Relaxed structures: F-43m CuBr(110) on Pm-3m BaSnO3(110)

1 cell of CuBr(110) on 1 of BaSnO3(110), with [1-10] along [001]; the film is strained by +3.7% and +3.7% in the plane and −4.2% along its normal. The learned potential PET-MAD placed the film on the substrate, for up to three pairs of terminations. DFT then relaxed up to 6 Å on each side of the interface, with the rest of the substrate held and the rest of the film rigid, and the same atoms of each slab alone.

The interface (7 Ba, 12 Br, 12 Cu, 21 O and 7 Sn atoms), relaxed in r2SCAN+rVV10:
59
Lattice="4.1233 0 0 0 5.8312 0 0 0 56" pbc="T T F"
O 2.063 4.471 6.721
Ba 0.001 5.684 7.73
O 0.001 2.621 7.874
Sn 2.063 2.974 7.971
O 2.062 1.304 9.169
O 2.058 4.23 9.542
O 4.123 0.017 10.801
Sn 2.061 5.826 10.805
Ba 4.121 2.889 10.851
O 2.062 1.458 12.274
O 2.062 4.373 12.274
Ba 0 0 13.732
O 0 2.916 13.732
Sn 2.062 2.916 13.732
O 2.062 1.458 15.189
O 2.062 4.373 15.189
O 0 0 16.647
Sn 2.062 0 16.647
Ba 0 2.916 16.647
O 2.062 1.458 18.105
O 2.062 4.373 18.105
Ba 0 0 19.563
O 0 2.916 19.563
Sn 2.062 2.916 19.563
O 2.062 1.458 21.02
O 2.062 4.373 21.02
Ba 0.003 2.905 22.443
O 0.003 0.022 22.478
Sn 2.065 5.827 22.486
O 2.068 4.282 23.804
O 2.068 1.289 24.12
O 0.011 2.796 25.232
Sn 2.067 2.947 25.309
Ba 0.003 5.724 25.547
O 2.058 4.419 26.672
Cu 2.432 3.089 27.99
Br 0.154 1.621 28.42
Br 2.212 4.467 30.192
Cu 0.148 5.787 30.234
Br 0.15 1.553 32.141
Cu 2.213 2.889 32.077
Br 2.206 4.446 34.021
Cu 0.148 5.796 34.02
Br 0.144 1.53 35.925
Cu 2.209 2.88 35.924
Br 2.206 4.446 37.83
Cu 0.148 5.796 37.829
Br 0.144 1.53 39.735
Cu 2.209 2.88 39.734
Br 2.206 4.446 41.639
Cu 0.148 5.796 41.638
Br 0.144 1.53 43.544
Cu 2.209 2.88 43.543
Br 2.218 4.577 45.328
Cu 0.097 0.072 45.689
Br 0.511 1.838 47.299
Cu 2.857 3.422 47.41
Cu 0.022 5.492 48.24
Br 2.111 4.741 49.247

The strained slab of F-43m CuBr(110) alone (12 Br and 12 Cu atoms), relaxed in r2SCAN+rVV10:
24
Lattice="4.1233 0 0 0 5.8312 0 0 0 34.56" pbc="T T F"
Br 0.069 1.811 6.813
Cu 2.1 2.582 7.801
Cu 0.818 0.526 8.678
Br 2.58 4.75 8.768
Cu 2.139 2.982 10.357
Br 0.138 1.668 10.739
Br 2.188 4.445 12.52
Cu 0.13 5.796 12.519
Br 0.127 1.53 14.425
Cu 2.192 2.88 14.424
Br 2.188 4.445 16.33
Cu 0.13 5.796 16.328
Br 0.127 1.53 18.234
Cu 2.192 2.88 18.233
Br 2.188 4.445 20.139
Cu 0.13 5.796 20.138
Br 0.127 1.53 22.044
Cu 2.192 2.88 22.043
Br 2.2 4.577 23.827
Cu 0.079 0.071 24.188
Br 0.493 1.837 25.799
Cu 2.839 3.421 25.909
Cu 0.005 5.492 26.739
Br 2.093 4.741 27.747
